Relaxed surfaces of ZnNi2Cu (P4/mmm)

Miller indices refer to the conventional cell with roughly a = 7.1 Å, c = 3.6 Å. A slab's termination, or an adsorbate's site, needn't be the most stable one. Unless it was free, the lattice is the bulk crystal's, which may come from another functional.

A (001) slab (24 Cu, 48 Ni and 24 Zn atoms), relaxed in RPBE with the first 48 atoms held:
96
Lattice="10.2188 0 0 0 10.2188 0 0 0 23.4209" pbc="T T F"
Zn 0 0 5.696
Zn 5.109 5.109 5.696
Zn 5.109 0 5.799
Zn 2.555 2.555 5.772
Zn 7.664 2.555 5.772
Zn 0 5.109 5.799
Zn 2.555 7.664 5.772
Zn 7.664 7.664 5.772
Ni 2.552 0 5.963
Ni 7.667 0 5.963
Ni 0 2.552 5.963
Ni 5.109 2.558 5.963
Ni 2.558 5.109 5.963
Ni 7.661 5.109 5.963
Ni 0 7.667 5.963
Ni 5.109 7.661 5.963
Cu 1.287 1.287 7.685
Ni 3.849 1.26 7.668
Ni 6.369 1.26 7.668
Cu 8.932 1.287 7.685
Ni 1.26 3.849 7.668
Cu 3.822 3.822 7.685
Cu 6.397 3.822 7.685
Ni 8.959 3.849 7.668
Ni 1.26 6.369 7.668
Cu 3.822 6.397 7.685
Cu 6.397 6.397 7.685
Ni 8.959 6.369 7.668
Cu 1.287 8.932 7.685
Cu 8.932 8.932 7.685
Ni 3.849 8.959 7.668
Ni 6.369 8.959 7.668
Zn 0 0 9.532
Ni 2.574 0 9.532
Zn 5.109 0 9.532
Ni 7.645 0 9.532
Ni 5.109 2.536 9.532
Ni 0 2.574 9.532
Zn 2.555 2.555 9.532
Zn 7.664 2.555 9.532
Zn 0 5.109 9.532
Ni 2.536 5.109 9.532
Zn 5.109 5.109 9.532
Ni 7.683 5.109 9.532
Ni 0 7.645 9.532
Zn 2.555 7.664 9.532
Ni 5.109 7.683 9.532
Zn 7.664 7.664 9.532
Cu 1.28 1.28 11.395
Ni 3.841 1.269 11.373
Ni 6.378 1.269 11.373
Cu 8.939 1.28 11.395
Ni 1.269 3.841 11.373
Cu 3.829 3.829 11.395
Cu 6.389 3.829 11.395
Ni 8.95 3.841 11.373
Ni 1.269 6.378 11.373
Cu 3.829 6.389 11.395
Cu 6.389 6.389 11.395
Ni 8.95 6.378 11.373
Cu 1.28 8.939 11.395
Cu 8.939 8.939 11.395
Ni 3.841 8.95 11.373
Ni 6.378 8.95 11.373
Zn 5.109 0 13.157
Zn 2.555 2.555 13.226
Zn 7.664 2.555 13.226
Zn 0 5.109 13.157
Zn 2.555 7.664 13.226
Zn 7.664 7.664 13.226
Zn 0 0 13.299
Ni 2.555 0 13.27
Ni 7.664 0 13.27
Ni 0 2.555 13.27
Ni 5.109 2.555 13.27
Ni 2.555 5.109 13.27
Zn 5.109 5.109 13.299
Ni 7.664 5.109 13.27
Ni 0 7.664 13.27
Ni 5.109 7.664 13.27
Ni 3.876 1.233 14.975
Ni 6.343 1.233 14.975
Ni 1.233 3.876 14.975
Ni 8.986 3.876 14.975
Ni 1.233 6.343 14.975
Ni 8.986 6.343 14.975
Ni 3.876 8.986 14.975
Ni 6.343 8.986 14.975
Cu 1.316 1.316 15.112
Cu 8.903 1.316 15.112
Cu 3.793 3.793 15.112
Cu 6.426 3.793 15.112
Cu 3.793 6.426 15.112
Cu 6.426 6.426 15.112
Cu 1.316 8.903 15.112
Cu 8.903 8.903 15.112

A (001) slab (24 Cu, 48 Ni and 24 Zn atoms), relaxed in RPBE with the first 48 atoms held:
96
Lattice="10.2188 0 0 0 10.2188 0 0 0 23.4209" pbc="T T F"
Cu 1.314 1.314 5.805
Cu 8.905 1.314 5.805
Cu 3.796 3.796 5.805
Cu 6.423 3.796 5.805
Cu 3.796 6.423 5.805
Cu 6.423 6.423 5.805
Cu 1.314 8.905 5.805
Cu 8.905 8.905 5.805
Ni 3.874 1.235 5.938
Ni 6.345 1.235 5.938
Ni 1.235 3.874 5.938
Ni 8.984 3.874 5.938
Ni 1.235 6.345 5.938
Ni 8.984 6.345 5.938
Ni 3.874 8.984 5.938
Ni 6.345 8.984 5.938
Zn 0 0 7.631
Ni 2.553 0 7.647
Ni 7.666 0 7.647
Ni 0 2.553 7.647
Ni 5.109 2.557 7.647
Ni 2.557 5.109 7.647
Zn 5.109 5.109 7.631
Ni 7.662 5.109 7.647
Ni 0 7.666 7.647
Ni 5.109 7.662 7.647
Zn 5.109 0 7.743
Zn 2.555 2.555 7.69
Zn 7.664 2.555 7.69
Zn 0 5.109 7.743
Zn 2.555 7.664 7.69
Zn 7.664 7.664 7.69
Cu 1.288 1.288 9.532
Ni 3.852 1.258 9.532
Ni 6.367 1.258 9.532
Cu 8.931 1.288 9.532
Cu 3.821 3.821 9.532
Cu 6.398 3.821 9.532
Ni 1.258 3.852 9.532
Ni 8.961 3.852 9.532
Ni 1.258 6.367 9.532
Cu 3.821 6.398 9.532
Cu 6.398 6.398 9.532
Ni 8.961 6.367 9.532
Cu 1.288 8.931 9.532
Cu 8.931 8.931 9.532
Ni 3.852 8.961 9.532
Ni 6.367 8.961 9.532
Zn 0 0 11.382
Ni 2.578 0 11.379
Zn 5.109 0 11.4
Ni 7.641 0 11.379
Ni 5.109 2.532 11.379
Ni 0 2.578 11.379
Zn 2.555 2.555 11.39
Zn 7.664 2.555 11.39
Zn 0 5.109 11.4
Ni 2.532 5.109 11.379
Zn 5.109 5.109 11.382
Ni 7.687 5.109 11.379
Ni 0 7.641 11.379
Zn 2.555 7.664 11.39
Ni 5.109 7.687 11.379
Zn 7.664 7.664 11.39
Cu 1.286 1.286 13.23
Cu 8.933 1.286 13.23
Cu 3.823 3.823 13.23
Cu 6.396 3.823 13.23
Cu 3.823 6.396 13.23
Cu 6.396 6.396 13.23
Cu 1.286 8.933 13.23
Cu 8.933 8.933 13.23
Ni 3.848 1.261 13.252
Ni 6.371 1.261 13.252
Ni 1.261 3.848 13.252
Ni 8.957 3.848 13.252
Ni 1.261 6.371 13.252
Ni 8.957 6.371 13.252
Ni 3.848 8.957 13.252
Ni 6.371 8.957 13.252
Ni 2.55 0 14.955
Ni 7.669 0 14.955
Ni 0 2.55 14.955
Ni 5.109 2.56 14.955
Ni 2.56 5.109 14.955
Ni 7.659 5.109 14.955
Ni 0 7.669 14.955
Ni 5.109 7.659 14.955
Zn 5.109 0 15.119
Zn 2.555 2.555 15.146
Zn 7.664 2.555 15.146
Zn 0 5.109 15.119
Zn 2.555 7.664 15.146
Zn 7.664 7.664 15.146
Zn 0 0 15.221
Zn 5.109 5.109 15.221

A (001) slab with C added as an adsorbate (1 C, 24 Cu, 48 Ni and 24 Zn atoms, net moment 2 μB), relaxed in RPBE with the first 48 atoms held:
97
Lattice="10.2188 0 0 0 10.2188 0 0 0 23.4209" pbc="T T F"
Zn 0 0 5.696
Zn 5.109 5.109 5.696
Zn 5.109 0 5.799
Zn 2.555 2.555 5.772
Zn 7.664 2.555 5.772
Zn 0 5.109 5.799
Zn 2.555 7.664 5.772
Zn 7.664 7.664 5.772
Ni 2.552 0 5.963
Ni 7.667 0 5.963
Ni 0 2.552 5.963
Ni 5.109 2.558 5.963
Ni 2.558 5.109 5.963
Ni 7.661 5.109 5.963
Ni 0 7.667 5.963
Ni 5.109 7.661 5.963
Cu 1.287 1.287 7.685
Ni 3.849 1.26 7.668
Ni 6.369 1.26 7.668
Cu 8.932 1.287 7.685
Ni 1.26 3.849 7.668
Cu 3.822 3.822 7.685
Cu 6.397 3.822 7.685
Ni 8.959 3.849 7.668
Ni 1.26 6.369 7.668
Cu 3.822 6.397 7.685
Cu 6.397 6.397 7.685
Ni 8.959 6.369 7.668
Cu 1.287 8.932 7.685
Cu 8.932 8.932 7.685
Ni 3.849 8.959 7.668
Ni 6.369 8.959 7.668
Zn 0 0 9.532
Ni 2.574 0 9.532
Zn 5.109 0 9.532
Ni 7.645 0 9.532
Ni 5.109 2.536 9.532
Ni 0 2.574 9.532
Zn 2.555 2.555 9.532
Zn 7.664 2.555 9.532
Zn 0 5.109 9.532
Ni 2.536 5.109 9.532
Zn 5.109 5.109 9.532
Ni 7.683 5.109 9.532
Ni 0 7.645 9.532
Zn 2.555 7.664 9.532
Ni 5.109 7.683 9.532
Zn 7.664 7.664 9.532
Cu 1.283 1.281 11.391
Ni 3.84 1.27 11.379
Ni 6.379 1.27 11.379
Cu 8.936 1.281 11.391
Ni 1.271 3.839 11.38
Cu 3.829 3.826 11.391
Cu 6.39 3.826 11.391
Ni 8.948 3.839 11.38
Ni 1.271 6.38 11.38
Cu 3.829 6.392 11.391
Cu 6.39 6.392 11.391
Ni 8.948 6.38 11.38
Cu 1.283 8.938 11.391
Ni 3.84 8.949 11.379
Ni 6.379 8.949 11.379
Cu 8.936 8.938 11.391
Zn 5.109 0 13.159
Zn 2.55 2.56 13.231
Zn 7.669 2.56 13.231
Zn 0 5.109 13.152
Zn 2.55 7.659 13.231
Zn 7.669 7.659 13.231
Zn 0 0 13.282
Ni 2.549 0 13.273
Ni 7.67 0 13.273
Ni 0 2.543 13.263
Ni 5.109 2.56 13.273
Ni 2.567 5.109 13.263
Zn 5.109 5.109 13.282
Ni 7.652 5.109 13.263
Ni 0 7.676 13.263
Ni 5.109 7.659 13.273
Ni 3.873 1.237 14.974
Ni 6.346 1.237 14.974
Ni 3.873 8.982 14.974
Ni 6.346 8.982 14.974
Cu 1.306 1.313 15.107
Cu 8.913 1.313 15.107
Cu 3.797 3.804 15.107
Cu 6.422 3.804 15.107
Ni 1.254 3.855 15.084
Ni 8.965 3.855 15.084
Ni 1.254 6.364 15.084
Cu 3.797 6.415 15.107
Cu 6.422 6.415 15.107
Ni 8.965 6.364 15.084
Cu 1.306 8.906 15.107
Cu 8.913 8.906 15.107
C 0 5.109 15.588

A (001) slab with O added as an adsorbate (24 Cu, 48 Ni, 1 O and 24 Zn atoms, net moment 2.2 μB), relaxed in RPBE with the first 48 atoms held:
97
Lattice="10.2188 0 0 0 10.2188 0 0 0 23.4209" pbc="T T F"
Zn 0 0 5.696
Zn 5.109 5.109 5.696
Zn 5.109 0 5.799
Zn 2.555 2.555 5.772
Zn 7.664 2.555 5.772
Zn 0 5.109 5.799
Zn 2.555 7.664 5.772
Zn 7.664 7.664 5.772
Ni 2.552 0 5.963
Ni 7.667 0 5.963
Ni 0 2.552 5.963
Ni 5.109 2.558 5.963
Ni 2.558 5.109 5.963
Ni 7.661 5.109 5.963
Ni 0 7.667 5.963
Ni 5.109 7.661 5.963
Cu 1.287 1.287 7.685
Ni 3.849 1.26 7.668
Ni 6.369 1.26 7.668
Cu 8.932 1.287 7.685
Ni 1.26 3.849 7.668
Cu 3.822 3.822 7.685
Cu 6.397 3.822 7.685
Ni 8.959 3.849 7.668
Ni 1.26 6.369 7.668
Cu 3.822 6.397 7.685
Cu 6.397 6.397 7.685
Ni 8.959 6.369 7.668
Cu 1.287 8.932 7.685
Cu 8.932 8.932 7.685
Ni 3.849 8.959 7.668
Ni 6.369 8.959 7.668
Zn 0 0 9.532
Ni 2.574 0 9.532
Zn 5.109 0 9.532
Ni 7.645 0 9.532
Ni 5.109 2.536 9.532
Ni 0 2.574 9.532
Zn 2.555 2.555 9.532
Zn 7.664 2.555 9.532
Zn 0 5.109 9.532
Ni 2.536 5.109 9.532
Zn 5.109 5.109 9.532
Ni 7.683 5.109 9.532
Ni 0 7.645 9.532
Zn 2.555 7.664 9.532
Ni 5.109 7.683 9.532
Zn 7.664 7.664 9.532
Cu 1.279 1.281 11.396
Ni 3.839 1.271 11.377
Ni 6.38 1.271 11.377
Cu 8.939 1.281 11.396
Ni 1.277 3.833 11.364
Cu 3.828 3.83 11.396
Cu 6.391 3.83 11.396
Ni 8.942 3.833 11.364
Ni 1.277 6.386 11.364
Cu 3.828 6.389 11.396
Cu 6.391 6.389 11.396
Ni 8.942 6.386 11.364
Cu 1.279 8.938 11.396
Ni 3.839 8.948 11.377
Ni 6.38 8.948 11.377
Cu 8.939 8.938 11.396
Zn 0 5.109 13.104
Zn 5.109 0 13.154
Zn 2.545 2.565 13.231
Zn 7.674 2.565 13.231
Zn 2.545 7.654 13.231
Zn 7.674 7.654 13.231
Zn 0 0 13.293
Ni 2.555 0 13.265
Ni 7.663 0 13.265
Ni 0 2.559 13.269
Ni 5.109 2.554 13.265
Ni 2.551 5.109 13.269
Zn 5.109 5.109 13.293
Ni 7.668 5.109 13.269
Ni 0 7.66 13.269
Ni 5.109 7.665 13.265
Ni 3.877 1.232 14.974
Ni 6.342 1.232 14.974
Ni 3.877 8.986 14.974
Ni 6.342 8.986 14.974
Cu 1.319 1.316 15.096
Cu 8.9 1.316 15.096
Cu 3.793 3.79 15.096
Cu 6.426 3.79 15.096
Ni 1.238 3.872 15.052
Ni 8.981 3.872 15.052
Ni 1.238 6.347 15.052
Ni 8.981 6.347 15.052
Cu 3.793 6.429 15.096
Cu 6.426 6.429 15.096
Cu 1.319 8.903 15.096
Cu 8.9 8.903 15.096
O 0 5.109 15.88
